Relaxed crystal structures

Ta4Co5 (I4/mmm), relaxed in r2SCAN:
{"group": "I4/mmm", "cell": {"a": 7.894, "c": 3.987}, "sites": [["Ta", "8i", 0.3075, 0, 0], ["Co", "2a", 0, 0, 0], ["Co", "8h", 0.3419, 0.3419, 0]]}
